Relaxed point defects in TiMgO3 (R3c)

Each is one defect in a periodic cell, named by the atoms that it adds and removes. Nearby atoms may have rearranged, and its site needn't be the most stable one. Unless it was free, the lattice is the bulk crystal's, which may come from another functional.

O in place of one Mg atom (Mg15O49Ti16, charge +3, atomic moments summing to 0.8 μB), loosely relaxed in r2SCAN+rVV10:
80
Lattice="-5.0593 -8.7629 0 -10.1186 0 0 -5.0593 -2.921 -9.1281" pbc="T T T"
Ti -17.712 -7.391 -9.105
Ti -5.065 -2.921 -9.097
O -15.778 -10.177 -8.269
O -10.808 -10.132 -8.298
O -13.655 -8.585 -8.271
O -10.993 -7.458 -8.275
O -13.3 -5.757 -8.295
O -11.101 -4.242 -8.256
O -8.593 -8.687 -8.201
O -16.072 -7.529 -8.231
O -8.238 -5.794 -8.232
O -6.037 -4.272 -8.245
O -13.535 -3.108 -8.231
O -8.418 -3.119 -8.225
Mg -12.679 -10.163 -7.57
Mg -17.623 -10.248 -7.547
Mg -15.164 -5.881 -7.499
Mg -10.114 -5.811 -7.466
Ti -10.282 -8.601 -6.959
Ti -7.598 -4.559 -6.936
Ti -12.529 -4.357 -6.913
Ti -15.218 -8.748 -6.828
O -14.136 -10.158 -6.02
O -16.887 -9.02 -6.014
O -11.826 -8.896 -5.984
O -14.524 -7.253 -5.975
O -9.464 -7.27 -5.995
O -11.63 -5.69 -6.001
O -6.592 -5.72 -5.956
O -14.222 -4.816 -5.994
O -9.188 -4.564 -5.989
O -12.055 -2.837 -5.972
O -6.588 -2.702 -6.021
O -9.591 -10.379 -5.947
O -5.251 -2.726 -5.663
Mg -7.589 -7.353 -5.168
Mg -12.665 -7.217 -5.158
Mg -10.124 -2.954 -5.189
Ti -12.803 -10.114 -4.583
Ti -10.104 -5.846 -4.514
Ti -5.106 -5.804 -4.455
Ti -12.617 -1.54 -4.453
O -8.282 -8.743 -3.758
O -8.543 -2.777 -3.753
O -13.369 -8.673 -3.698
O -11.123 -7.161 -3.694
O -6.07 -7.21 -3.69
O -13.536 -6.031 -3.662
O -8.463 -6.049 -3.695
O -10.764 -4.31 -3.704
O -10.966 -1.657 -3.683
O -5.72 -4.359 -3.583
O -3.477 -2.781 -3.567
O -6.014 -1.544 -3.545
Mg -10.07 -8.691 -2.856
Mg -12.622 -4.403 -2.884
Mg -7.597 -4.365 -2.914
Mg -15.203 -8.753 -2.85
Ti -7.558 -7.287 -2.262
Ti -4.998 -2.966 -2.262
Ti -12.649 -7.292 -2.245
Ti -10.127 -2.915 -2.242
O -11.65 -8.651 -1.445
O -6.594 -8.642 -1.41
O -14.285 -7.507 -1.396
O -9.218 -7.499 -1.404
O -11.981 -5.786 -1.373
O -6.932 -5.778 -1.411
O -9.116 -4.264 -1.427
O -11.738 -3.142 -1.379
O -6.699 -3.089 -1.44
O -9.459 -1.396 -1.412
O -4.385 -1.405 -1.373
O -4.045 -4.274 -1.345
Mg -5.071 -5.867 -0.662
Mg -2.5 -1.477 -0.658
Mg -7.581 -1.448 -0.654
Mg -10.099 -5.859 -0.617
Ti -7.65 -4.344 -0.044
Ti -4.975 -0.009 -0.005

O in place of one Mg atom (Mg15O49Ti16, charge +1, atomic moments summing to 0.9 μB), loosely relaxed in r2SCAN+rVV10:
80
Lattice="-5.0593 -8.7629 0 -10.1186 0 0 -5.0593 -2.921 -9.1281" pbc="T T T"
Ti -17.713 -7.387 -9.121
Ti -10.069 -2.951 -9.115
Ti -5.065 -2.916 -9.104
O -15.787 -10.178 -8.278
O -10.82 -10.129 -8.305
O -13.653 -8.603 -8.276
O -10.99 -7.458 -8.278
O -13.308 -5.773 -8.29
O -6.028 -4.28 -8.257
O -11.107 -4.234 -8.256
O -8.589 -8.694 -8.224
O -16.083 -7.521 -8.244
O -8.253 -5.786 -8.241
O -13.546 -3.105 -8.239
O -8.409 -3.115 -8.235
Mg -17.621 -10.266 -7.536
Mg -12.684 -10.165 -7.525
Mg -10.142 -5.789 -7.465
Mg -15.152 -5.9 -7.448
Ti -10.276 -8.601 -6.958
Ti -7.601 -4.546 -6.955
Ti -15.191 -8.805 -6.794
Ti -12.674 -4.394 -6.809
O -9.566 -10.353 -5.958
O -14.124 -10.154 -6.006
O -16.907 -9.028 -6.017
O -11.809 -8.88 -5.988
O -14.545 -7.323 -5.966
O -9.449 -7.27 -6.006
O -11.615 -5.716 -5.992
O -6.597 -5.721 -5.98
O -14.224 -4.779 -5.985
O -9.181 -4.556 -5.994
O -12.042 -2.842 -5.961
O -6.598 -2.681 -6.029
O -5.242 -2.703 -5.688
Mg -7.572 -7.354 -5.169
Mg -12.689 -7.237 -5.158
Mg -10.091 -2.929 -5.187
Ti -12.63 -10.145 -4.456
Ti -10.124 -5.848 -4.525
Ti -5.066 -5.756 -4.51
Ti -12.614 -1.551 -4.47
O -8.28 -8.748 -3.757
O -13.338 -8.655 -3.675
O -11.113 -7.17 -3.689
O -6.062 -7.181 -3.712
O -13.529 -6.02 -3.668
O -8.468 -6.048 -3.712
O -10.766 -4.311 -3.707
O -8.543 -2.794 -3.734
O -10.959 -1.651 -3.685
O -5.739 -4.357 -3.595
O -3.453 -2.79 -3.573
O -6.019 -1.564 -3.543
Mg -15.191 -8.734 -2.888
Mg -10.096 -8.736 -2.864
Mg -12.63 -4.397 -2.866
Mg -7.603 -4.384 -2.904
Ti -7.565 -7.3 -2.282
Ti -10.111 -2.906 -2.251
Ti -5.059 -2.916 -2.328
Ti -12.653 -7.305 -2.245
O -6.59 -8.655 -1.433
O -11.66 -8.603 -1.386
O -14.302 -7.494 -1.406
O -9.219 -7.5 -1.426
O -11.978 -5.772 -1.386
O -6.938 -5.791 -1.417
O -9.127 -4.273 -1.427
O -4.055 -4.244 -1.373
O -11.73 -3.121 -1.391
O -6.71 -3.124 -1.403
O -9.437 -1.389 -1.417
O -4.395 -1.395 -1.387
Mg -5.07 -5.84 -0.673
Mg -2.515 -1.471 -0.665
Mg -10.103 -5.869 -0.604
Mg -7.562 -1.45 -0.616
Ti -7.647 -4.346 -0.043

O in place of one Mg atom (Mg15O49Ti16, charge -1, atomic moments summing to 0.9 μB), loosely relaxed in r2SCAN+rVV10:
80
Lattice="-5.0593 -8.7629 0 -10.1186 0 0 -5.0593 -2.921 -9.1281" pbc="T T T"
Ti -12.674 -7.304 -9.123
Ti -7.617 -7.328 -9.097
Ti -5.068 -2.939 -9.092
O -15.809 -10.181 -8.3
O -10.838 -10.156 -8.315
O -8.588 -8.69 -8.288
O -13.636 -8.648 -8.282
O -16.069 -7.504 -8.275
O -10.986 -7.507 -8.252
O -13.32 -5.794 -8.276
O -8.269 -5.808 -8.266
O -11.114 -4.27 -8.262
O -6.048 -4.271 -8.25
O -8.467 -3.142 -8.291
O -13.538 -3.094 -8.23
Mg -12.722 -10.252 -7.458
Mg -17.612 -10.235 -7.515
Mg -15.19 -5.872 -7.44
Mg -10.126 -5.839 -7.446
Ti -10.265 -8.741 -6.891
Ti -15.19 -8.763 -6.806
Ti -12.688 -4.39 -6.78
Ti -7.587 -4.38 -6.804
O -14.245 -10.1 -5.979
O -8.937 -9.965 -5.974
O -16.847 -8.968 -5.999
O -11.864 -8.899 -6.007
O -14.533 -7.269 -5.987
O -9.488 -7.294 -5.994
O -11.669 -5.745 -5.979
O -6.608 -5.732 -5.965
O -14.259 -4.701 -5.978
O -9.27 -4.616 -5.987
O -7.153 -2.857 -5.976
O -4.976 -1.983 -5.973
O -11.975 -2.863 -5.947
Mg -7.588 -7.337 -5.171
Mg -10.078 -2.949 -5.171
Mg -12.708 -7.291 -5.143
Ti -10.133 -5.859 -4.549
Ti -5.083 -5.736 -4.54
Ti -7.529 -1.513 -4.527
Ti -12.578 -1.549 -4.448
O -13.311 -8.716 -3.7
O -8.241 -8.741 -3.708
O -11.113 -7.198 -3.701
O -6.055 -7.181 -3.706
O -8.48 -6.054 -3.709
O -13.541 -6.034 -3.685
O -10.777 -4.333 -3.693
O -8.567 -2.819 -3.674
O -10.92 -1.657 -3.665
O -5.758 -4.36 -3.591
O -3.427 -2.799 -3.59
O -5.958 -1.595 -3.623
Mg -10.095 -8.753 -2.871
Mg -15.154 -8.741 -2.902
Mg -12.631 -4.424 -2.857
Mg -7.611 -4.409 -2.872
Ti -12.656 -7.33 -2.272
Ti -7.559 -7.323 -2.278
Ti -5.061 -2.938 -2.347
Ti -10.102 -2.921 -2.237
O -6.591 -8.678 -1.426
O -11.669 -8.649 -1.406
O -14.306 -7.511 -1.416
O -9.226 -7.501 -1.442
O -11.979 -5.804 -1.425
O -6.929 -5.802 -1.411
O -9.125 -4.287 -1.409
O -4.062 -4.261 -1.414
O -11.743 -3.121 -1.403
O -6.705 -3.129 -1.403
O -9.437 -1.408 -1.386
O -4.404 -1.408 -1.42
Mg -5.053 -5.848 -0.65
Mg -10.122 -5.874 -0.606
Mg -7.571 -1.479 -0.591
Mg -2.544 -1.492 -0.607
Ti -5.055 -0.048 0.001

O in place of one Mg atom (Mg15O49Ti16, charge -3, atomic moments summing to 0.9 μB), loosely relaxed in r2SCAN+rVV10:
80
Lattice="-5.0593 -8.7629 0 -10.1186 0 0 -5.0593 -2.921 -9.1281" pbc="T T T"
Ti -10.151 -2.952 -9.084
O -10.813 -10.166 -8.303
O -15.898 -10.132 -8.3
O -8.601 -8.672 -8.314
O -13.645 -8.647 -8.333
O -16.083 -7.497 -8.306
O -11 -7.487 -8.308
O -13.341 -5.784 -8.332
O -8.291 -5.794 -8.329
O -6.083 -4.287 -8.329
O -13.575 -3.1 -8.282
O -8.465 -3.103 -8.298
O -11.192 -4.229 -8.179
Mg -12.68 -10.201 -7.487
Mg -15.201 -5.88 -7.501
Mg -10.153 -5.832 -7.491
Mg -17.717 -10.225 -7.442
Ti -7.588 -4.341 -6.851
Ti -15.212 -8.784 -6.846
Ti -10.11 -8.794 -6.835
Ti -12.707 -4.377 -6.808
O -14.325 -4.717 -6.067
O -14.217 -10.11 -6.029
O -9.087 -9.999 -5.982
O -11.788 -8.955 -6.018
O -16.83 -8.949 -6.004
O -14.529 -7.28 -6.039
O -9.463 -7.214 -6.048
O -11.695 -5.743 -6.001
O -6.632 -5.725 -6.03
O -9.275 -4.56 -6.041
O -12.016 -2.841 -6.004
O -7.033 -2.845 -6.023
Mg -12.697 -7.329 -5.201
Mg -7.58 -7.315 -5.223
Mg -10.146 -2.901 -5.205
Ti -10.125 -5.86 -4.595
Ti -5.082 -5.724 -4.598
Ti -7.493 -1.527 -4.588
Ti -2.702 -1.559 -4.495
O -3.518 -3.289 -4.065
O -13.318 -8.735 -3.752
O -8.308 -8.564 -3.809
O -6.057 -7.17 -3.762
O -11.023 -1.681 -3.753
O -11.116 -7.191 -3.738
O -13.556 -6.078 -3.739
O -8.486 -5.984 -3.744
O -10.78 -4.333 -3.746
O -8.574 -2.805 -3.74
O -5.802 -4.384 -3.616
O -5.939 -1.594 -3.636
Mg -15.206 -8.775 -2.991
Mg -10.118 -8.742 -2.856
Mg -12.599 -4.492 -2.896
Mg -7.622 -4.377 -2.876
O -3.311 -1.904 -2.695
Ti -4.978 -2.925 -2.486
Ti -12.705 -7.341 -2.306
Ti -7.591 -7.321 -2.343
Ti -10.125 -2.911 -2.31
O -6.632 -8.67 -1.482
O -14.36 -7.495 -1.466
O -9.251 -7.512 -1.453
O -11.987 -5.824 -1.466
O -6.944 -5.816 -1.45
O -9.152 -4.28 -1.472
O -4.042 -4.276 -1.475
O -6.724 -3.154 -1.453
O -9.453 -1.394 -1.463
O -11.744 -8.609 -1.412
O -11.698 -3.19 -1.397
O -4.732 -1.406 -1.163
Mg -5.082 -5.827 -0.656
Mg -2.631 -1.509 -0.73
Mg -10.126 -5.862 -0.629
Mg -7.562 -1.496 -0.64
Ti -7.578 -4.362 -0.041
Ti -2.563 -4.393 -0.015
Ti -0.032 -0.015 -0.007

O in place of one Ti atom (Mg16O49Ti15, charge +2, atomic moments summing to 1.6 μB), loosely relaxed in r2SCAN+rVV10:
80
Lattice="-5.0593 -8.7629 0 -10.1186 0 0 -5.0593 -2.921 -9.1281" pbc="T T T"
Ti -12.652 -7.352 -9.114
Ti -17.681 -7.292 -9.081
Ti -10.094 -2.912 -9.088
O -15.027 -3.111 -8.661
O -10.929 -9.864 -8.273
O -8.562 -8.622 -8.273
O -10.997 -7.495 -8.252
O -13.3 -5.782 -8.282
O -11.154 -4.239 -8.253
O -5.637 -4.194 -8.347
O -13.696 -3.158 -8.299
O -8.408 -3.134 -8.253
O -15.848 -10.179 -8.247
O -13.652 -8.645 -8.239
O -16.039 -7.494 -8.242
O -8.143 -5.699 -8.244
Mg -10.099 -5.839 -7.505
Mg -17.717 -10.182 -7.44
Mg -12.688 -10.226 -7.412
Mg -15.098 -5.932 -7.393
Ti -15.188 -8.783 -6.79
Ti -10.128 -8.736 -6.779
Ti -12.617 -4.474 -6.771
Ti -7.69 -4.365 -6.751
O -14.189 -10.117 -5.969
O -9.171 -10.135 -6.043
O -16.85 -8.962 -5.989
O -14.518 -7.263 -5.952
O -9.433 -7.175 -6.004
O -11.659 -5.774 -5.959
O -6.586 -5.689 -6.015
O -14.285 -4.598 -5.966
O -9.301 -4.526 -5.957
O -12.035 -2.87 -6.043
O -6.9 -2.863 -6.009
O -11.769 -8.949 -5.928
Mg -12.676 -7.333 -5.164
Mg -7.582 -7.307 -5.19
Mg -10.185 -2.874 -5.192
Mg -5.057 -2.94 -5.159
Ti -12.632 -10.184 -4.52
Ti -7.611 -10.209 -4.533
Ti -10.084 -5.875 -4.548
Ti -5.116 -5.849 -4.531
O -8.301 -8.686 -3.755
O -13.299 -8.697 -3.708
O -11.088 -7.208 -3.69
O -6.085 -7.183 -3.737
O -13.54 -6.051 -3.654
O -8.471 -5.991 -3.726
O -10.828 -4.331 -3.721
O -5.721 -4.327 -3.693
O -8.59 -2.808 -3.673
O -3.535 -2.798 -3.7
O -11.031 -1.664 -3.735
O -5.942 -1.656 -3.677
Mg -15.202 -8.77 -2.862
Mg -10.086 -8.799 -2.873
Mg -12.697 -4.37 -2.88
Mg -7.562 -4.393 -2.861
Ti -12.479 -7.271 -2.304
Ti -10.169 -3.089 -2.339
Ti -7.583 -7.336 -2.246
Ti -5.049 -2.915 -2.247
O -14.31 -7.261 -1.71
O -9.24 -1.493 -1.721
O -6.654 -8.664 -1.547
O -11.698 -8.64 -1.362
O -9.267 -7.517 -1.398
O -6.932 -5.77 -1.414
O -11.933 -5.743 -1.421
O -9.142 -4.307 -1.418
O -4.035 -4.226 -1.39
O -11.734 -3.06 -1.381
O -6.688 -3.146 -1.411
O -4.413 -1.395 -1.389
Mg -2.502 -1.394 -0.658
Mg -10.105 -5.867 -0.57
Mg -5.051 -5.815 -0.627
Mg -7.542 -1.531 -0.631

O in place of one Ti atom (Mg16O49Ti15, charge +4), loosely relaxed in r2SCAN+rVV10:
80
Lattice="-5.0593 -8.7629 0 -10.1186 0 0 -5.0593 -2.921 -9.1281" pbc="T T T"
Ti -12.665 -7.356 -9.087
Ti -10.096 -2.929 -9.077
Ti -7.581 -7.276 -9.05
O -15.071 -3.017 -8.744
O -10.815 -10.038 -8.278
O -8.572 -8.657 -8.28
O -13.33 -5.759 -8.296
O -5.699 -4.083 -8.339
O -13.74 -3.099 -8.342
O -15.829 -10.191 -8.239
O -13.654 -8.645 -8.213
O -16.059 -7.494 -8.231
O -11.007 -7.542 -8.247
O -8.169 -5.7 -8.213
O -11.174 -4.237 -8.233
O -8.398 -3.125 -8.238
Mg -12.659 -10.223 -7.463
Mg -10.133 -5.856 -7.516
Mg -17.694 -10.202 -7.446
Mg -15.128 -5.901 -7.438
Ti -15.182 -8.775 -6.781
Ti -10.06 -8.774 -6.847
Ti -12.649 -4.479 -6.773
Ti -7.742 -4.324 -6.767
O -9.163 -10.137 -6.021
O -16.843 -8.993 -5.983
O -11.75 -8.941 -5.988
O -9.466 -7.182 -6.005
O -6.637 -5.692 -6.046
O -12.083 -2.88 -6.045
O -14.179 -10.109 -5.926
O -14.54 -7.237 -5.942
O -11.687 -5.756 -5.933
O -14.299 -4.628 -5.911
O -9.323 -4.49 -5.922
O -6.946 -2.863 -5.937
Mg -7.627 -7.356 -5.226
Mg -12.679 -7.332 -5.244
Mg -10.261 -2.845 -5.246
Mg -5.06 -2.944 -5.145
Ti -12.515 -10.066 -4.624
Ti -10.059 -5.868 -4.565
Ti -5.313 -5.806 -4.642
Ti -2.572 -1.48 -4.526
O -8.294 -8.701 -3.757
O -13.248 -8.627 -3.756
O -6.157 -7.187 -3.805
O -11.087 -7.196 -3.697
O -8.482 -5.972 -3.715
O -10.845 -4.33 -3.704
O -5.79 -4.311 -3.696
O -3.548 -2.835 -3.686
O -11.04 -1.709 -3.728
O -5.917 -1.63 -3.681
O -13.787 -6.118 -3.369
O -8.545 -2.527 -3.329
Mg -15.192 -8.767 -3.05
Mg -10.04 -8.813 -2.863
Mg -12.74 -4.38 -2.819
Mg -7.572 -4.407 -2.778
Ti -12.358 -7.307 -2.301
Ti -7.565 -7.348 -2.25
Ti -10.283 -3.167 -2.309
O -14.267 -6.886 -2.178
Ti -5.045 -2.913 -2.22
O -8.964 -1.721 -2.139
O -6.539 -8.654 -1.604
O -9.25 -7.544 -1.394
O -11.922 -5.755 -1.418
O -6.948 -5.8 -1.386
O -9.167 -4.311 -1.398
O -6.67 -3.182 -1.369
O -4.396 -1.401 -1.372
O -11.685 -8.68 -1.349
O -4.046 -4.211 -1.35
O -11.79 -3.057 -1.335
Mg -2.472 -1.336 -0.653
Mg -10.095 -5.886 -0.554
Mg -5.07 -5.819 -0.646
Mg -7.528 -1.565 -0.636

O in place of one Ti atom (Mg16O49Ti15, charge -2), loosely relaxed in r2SCAN+rVV10:
80
Lattice="-5.0593 -8.7629 0 -10.1186 0 0 -5.0593 -2.921 -9.1281" pbc="T T T"
Ti -12.605 -7.315 -9.113
Ti -10.11 -2.924 -9.126
O -15.866 -10.176 -8.273
O -13.648 -8.638 -8.268
O -8.539 -8.617 -8.285
O -16.039 -7.498 -8.269
O -10.964 -7.331 -8.3
O -13.304 -5.813 -8.262
O -8.147 -5.717 -8.282
O -5.865 -4.356 -8.267
O -11.15 -4.228 -8.265
O -8.429 -3.11 -8.288
O -10.918 -9.798 -8.183
O -13.621 -3.25 -8.238
O -4.994 -3.111 -8.16
Mg -17.761 -10.232 -7.463
Mg -12.657 -10.218 -7.455
Mg -10.058 -5.801 -7.466
Mg -15.117 -5.922 -7.413
Ti -10.206 -8.794 -6.87
Ti -15.185 -8.789 -6.826
Ti -12.632 -4.435 -6.791
Ti -7.576 -4.378 -6.804
O -14.197 -10.126 -6.008
O -9.132 -10.107 -6.011
O -16.843 -8.95 -6.009
O -14.508 -7.271 -5.976
O -9.438 -7.164 -6.021
O -11.65 -5.758 -5.988
O -6.586 -5.73 -5.978
O -14.285 -4.602 -5.968
O -9.235 -4.526 -6.031
O -11.994 -2.865 -6.02
O -6.891 -2.853 -6.023
O -11.809 -8.927 -5.898
Mg -7.605 -7.306 -5.199
Mg -10.135 -2.926 -5.179
Mg -5.044 -2.924 -5.209
Mg -12.658 -7.303 -5.138
Ti -10.099 -5.893 -4.572
Ti -12.653 -10.205 -4.524
Ti -7.603 -10.203 -4.546
Ti -5.062 -5.859 -4.511
O -8.308 -8.682 -3.761
O -10.795 -4.334 -3.773
O -8.562 -2.854 -3.787
O -13.329 -8.711 -3.684
O -11.088 -7.196 -3.714
O -6.039 -7.198 -3.714
O -13.491 -6.007 -3.739
O -8.446 -6.012 -3.739
O -5.721 -4.32 -3.711
O -3.523 -2.802 -3.72
O -5.933 -1.657 -3.702
O -11.011 -1.636 -3.741
Mg -10.129 -8.772 -2.884
Mg -12.628 -4.37 -2.907
Mg -7.581 -4.381 -2.895
Mg -15.179 -8.769 -2.684
Ti -7.593 -7.3 -2.267
Ti -10.095 -2.948 -2.296
Ti -12.652 -7.292 -2.246
Ti -5.051 -2.921 -2.246
O -9.386 -1.514 -1.581
O -6.712 -8.63 -1.542
O -14.239 -7.384 -1.516
O -11.654 -8.67 -1.406
O -9.278 -7.484 -1.428
O -11.944 -5.746 -1.433
O -6.906 -5.748 -1.444
O -9.114 -4.296 -1.445
O -4.076 -4.27 -1.422
O -11.779 -3.107 -1.45
O -6.719 -3.079 -1.446
O -4.365 -1.407 -1.41
Mg -5.057 -5.931 -0.594
Mg -10.103 -5.836 -0.611
Mg -7.686 -1.454 -0.627
Mg -2.39 -1.403 -0.614
Ti -12.628 -4.382 -0.007

O in place of one Ti atom (Mg16O49Ti15, charge -4), loosely relaxed in r2SCAN+rVV10:
80
Lattice="-5.0593 -8.7629 0 -10.1186 0 0 -5.0593 -2.921 -9.1281" pbc="T T T"
Ti -10.137 -2.963 -9.124
O -11.124 -9.93 -8.478
O -15.851 -10.17 -8.279
O -8.596 -8.672 -8.342
O -13.651 -8.648 -8.295
O -16.064 -7.499 -8.283
O -10.995 -7.435 -8.304
O -8.326 -5.851 -8.299
O -13.325 -5.82 -8.303
O -11.003 -4.344 -8.314
O -8.493 -3.115 -8.285
O -6.213 -4.441 -8.17
O -13.211 -3.194 -8.182
O -10.208 -10.638 -7.591
Mg -17.753 -10.231 -7.452
Mg -15.156 -5.824 -7.479
Mg -12.755 -10.269 -7.431
Mg -10.116 -5.877 -7.422
Ti -10.187 -8.851 -6.945
Ti -7.486 -4.43 -6.889
Ti -12.657 -4.294 -6.88
Ti -15.195 -8.756 -6.841
O -14.222 -10.117 -6.003
O -11.813 -8.981 -6.001
O -16.809 -8.92 -6.001
O -9.442 -7.295 -6.028
O -14.484 -7.242 -6.027
O -11.641 -5.767 -6.023
O -14.319 -4.561 -5.999
O -9.266 -4.613 -6.012
O -6.985 -2.875 -5.95
O -6.593 -5.785 -5.933
O -11.933 -2.852 -5.915
O -8.995 -10.033 -5.824
Mg -5.058 -2.88 -5.273
Mg -12.628 -7.301 -5.206
Mg -7.627 -7.328 -5.173
Mg -10.09 -2.963 -5.177
Ti -10.118 -5.85 -4.64
Ti -5.063 -5.847 -4.56
Ti -7.594 -1.476 -4.547
Ti -2.526 -1.472 -4.518
O -11.098 -7.218 -3.763
O -13.487 -6.008 -3.775
O -8.562 -2.854 -3.754
O -13.328 -8.721 -3.733
O -8.257 -8.676 -3.711
O -6.007 -7.192 -3.71
O -8.465 -6.036 -3.749
O -10.787 -4.344 -3.738
O -5.723 -4.312 -3.727
O -3.512 -2.823 -3.693
O -10.952 -1.641 -3.7
O -5.921 -1.649 -3.728
Mg -10.107 -8.756 -2.914
Mg -12.63 -4.395 -2.914
Mg -7.592 -4.409 -2.921
Mg -15.169 -8.776 -2.693
Ti -12.624 -7.309 -2.301
Ti -7.596 -7.326 -2.277
Ti -10.113 -2.926 -2.283
Ti -5.055 -2.916 -2.272
O -14.219 -7.402 -1.563
O -11.634 -8.686 -1.461
O -6.705 -8.649 -1.544
O -11.946 -5.77 -1.465
O -6.905 -5.739 -1.479
O -9.127 -4.308 -1.456
O -4.084 -4.294 -1.467
O -6.719 -3.076 -1.457
O -9.387 -1.513 -1.537
O -4.344 -1.41 -1.457
O -9.27 -7.481 -1.444
O -11.801 -3.121 -1.438
Mg -5.04 -5.918 -0.714
Mg -10.12 -5.855 -0.622
Mg -7.681 -1.413 -0.59
Mg -2.409 -1.406 -0.583
Ti -7.578 -4.386 -0.014
Ti -2.547 -4.373 -0.011

O in place of one Ti atom (Mg16O49Ti15, charge +3, atomic moments summing to 0.9 μB), loosely relaxed in r2SCAN+rVV10:
80
Lattice="-5.0593 -8.7629 0 -10.1186 0 0 -5.0593 -2.921 -9.1281" pbc="T T T"
Ti -12.634 -7.343 -9.071
Ti -7.588 -7.275 -9.053
Ti -10.091 -2.934 -9.076
O -15.036 -3.134 -8.744
O -5.726 -4.234 -8.35
O -8.566 -8.656 -8.281
O -10.993 -7.439 -8.254
O -13.317 -5.78 -8.276
O -13.643 -3.189 -8.342
O -15.831 -10.196 -8.24
O -10.852 -9.919 -8.229
O -13.654 -8.638 -8.212
O -16.065 -7.51 -8.235
O -8.164 -5.696 -8.217
O -11.151 -4.238 -8.23
O -8.386 -3.122 -8.245
Mg -17.715 -10.231 -7.454
Mg -12.649 -10.212 -7.477
Mg -15.128 -5.924 -7.451
Mg -10.115 -5.835 -7.494
Ti -10.107 -8.808 -6.886
Ti -15.184 -8.788 -6.784
Ti -12.664 -4.463 -6.781
Ti -7.699 -4.314 -6.782
O -9.158 -10.126 -6.013
O -16.846 -8.999 -5.991
O -11.775 -8.913 -5.951
O -9.47 -7.152 -5.998
O -6.64 -5.706 -6.035
O -12.076 -2.88 -6.037
O -14.179 -10.115 -5.93
O -14.55 -7.241 -5.946
O -11.696 -5.737 -5.922
O -14.306 -4.636 -5.901
O -9.296 -4.478 -5.939
O -6.937 -2.847 -5.932
Mg -7.636 -7.366 -5.233
Mg -12.697 -7.307 -5.228
Mg -10.256 -2.853 -5.239
Mg -5.053 -2.935 -5.15
Ti -12.519 -10.057 -4.62
Ti -10.049 -5.888 -4.595
Ti -5.321 -5.802 -4.636
Ti -2.585 -1.471 -4.534
O -8.299 -8.695 -3.758
O -6.153 -7.193 -3.806
O -13.259 -8.622 -3.743
O -11.094 -7.19 -3.689
O -8.479 -5.968 -3.714
O -10.839 -4.322 -3.711
O -5.799 -4.302 -3.699
O -3.555 -2.833 -3.69
O -11.047 -1.705 -3.736
O -5.915 -1.625 -3.68
O -13.784 -6.111 -3.376
O -8.553 -2.531 -3.339
Mg -15.199 -8.773 -3.039
Mg -10.039 -8.811 -2.859
Mg -12.744 -4.378 -2.824
Mg -7.581 -4.398 -2.773
Ti -12.368 -7.319 -2.298
Ti -7.557 -7.338 -2.257
Ti -10.288 -3.166 -2.315
O -14.273 -6.881 -2.179
Ti -5.052 -2.911 -2.213
O -8.974 -1.718 -2.143
O -6.545 -8.645 -1.607
O -11.669 -8.684 -1.358
O -9.245 -7.537 -1.399
O -11.923 -5.76 -1.422
O -6.95 -5.784 -1.391
O -9.175 -4.305 -1.402
O -4.059 -4.219 -1.353
O -6.686 -3.155 -1.381
O -11.811 -3.076 -1.363
O -4.377 -1.4 -1.369
Mg -10.089 -5.883 -0.551
Mg -5.086 -5.83 -0.626
Mg -7.552 -1.545 -0.614
Mg -2.43 -1.344 -0.639

O in place of one Ti atom (Mg16O49Ti15, charge +1, atomic moments summing to 2.5 μB), loosely relaxed in r2SCAN+rVV10:
80
Lattice="-5.0593 -8.7629 0 -10.1186 0 0 -5.0593 -2.921 -9.1281" pbc="T T T"
Ti -15.179 -11.668 -9.114
Ti -12.642 -7.368 -9.121
Ti -17.688 -7.312 -9.099
O -5.601 -4.243 -8.41
O -4.92 -3.092 -8.422
O -10.973 -9.807 -8.274
O -8.567 -8.615 -8.255
O -13.277 -5.807 -8.285
O -8.152 -5.704 -8.268
O -11.151 -4.241 -8.253
O -13.666 -3.185 -8.318
O -8.418 -3.132 -8.276
O -15.861 -10.174 -8.247
O -13.658 -8.65 -8.243
O -16.045 -7.494 -8.249
O -10.99 -7.489 -8.248
Mg -10.086 -5.833 -7.499
Mg -17.726 -10.19 -7.441
Mg -12.715 -10.235 -7.422
Mg -15.083 -5.944 -7.405
Ti -15.192 -8.777 -6.8
Ti -10.132 -8.732 -6.779
Ti -12.601 -4.469 -6.78
Ti -7.683 -4.37 -6.777
O -9.181 -10.131 -6.057
O -14.197 -10.111 -5.973
O -16.857 -8.953 -5.991
O -14.509 -7.263 -5.964
O -9.422 -7.173 -6.006
O -11.635 -5.769 -5.975
O -6.579 -5.686 -6.04
O -14.289 -4.58 -6.02
O -9.284 -4.515 -5.97
O -12.025 -2.867 -6.037
O -6.9 -2.854 -6.036
O -11.781 -8.929 -5.913
Mg -7.564 -7.281 -5.185
Mg -10.175 -2.877 -5.182
Mg -5.063 -2.941 -5.173
Mg -12.663 -7.3 -5.131
Ti -12.632 -10.163 -4.528
Ti -7.603 -10.2 -4.529
Ti -10.096 -5.898 -4.528
Ti -5.063 -5.851 -4.525
O -8.31 -8.677 -3.755
O -13.312 -8.685 -3.695
O -11.079 -7.186 -3.704
O -6.054 -7.176 -3.72
O -13.508 -6.009 -3.734
O -8.456 -5.993 -3.734
O -10.826 -4.315 -3.73
O -5.715 -4.315 -3.712
O -8.589 -2.793 -3.671
O -3.531 -2.796 -3.712
O -11.033 -1.649 -3.721
O -5.944 -1.647 -3.691
Mg -10.132 -8.765 -2.866
Mg -12.695 -4.386 -2.898
Mg -7.558 -4.392 -2.878
Mg -15.189 -8.75 -2.772
Ti -10.169 -3.104 -2.34
Ti -5.05 -2.919 -2.257
Ti -12.656 -7.291 -2.227
Ti -7.59 -7.322 -2.249
O -9.231 -1.531 -1.72
O -6.679 -8.659 -1.535
O -14.25 -7.418 -1.509
O -11.658 -8.655 -1.371
O -9.265 -7.505 -1.4
O -6.914 -5.764 -1.433
O -11.967 -5.725 -1.413
O -9.144 -4.317 -1.424
O -4.051 -4.238 -1.399
O -11.74 -3.055 -1.396
O -6.691 -3.144 -1.421
O -4.408 -1.399 -1.404
Mg -5.026 -5.89 -0.662
Mg -2.521 -1.397 -0.663
Mg -10.127 -5.869 -0.586
Mg -7.544 -1.522 -0.638
